Relaxed structures: Ni3In7 with Pd on 2 of 6 Ni sites

The cell and atoms relaxed within their starting symmetry. The learned potential PET-MAD chose the sites of any additives.

The crystal (In14Ni4Pd2), relaxed in r2SCAN:
{"group": "I4/mmm", "cell": {"a": 9.244, "c": 9.38}, "sites": [["In", "4d", 0, 0.5, 0.25], ["In", "8j", 0, 0.2555, 0.5], ["In", "16m", 0.164, 0.164, 0.1556], ["Ni", "8i", 0, 0.3558, 0], ["Pd", "4e", 0, 0, 0.3465]]}
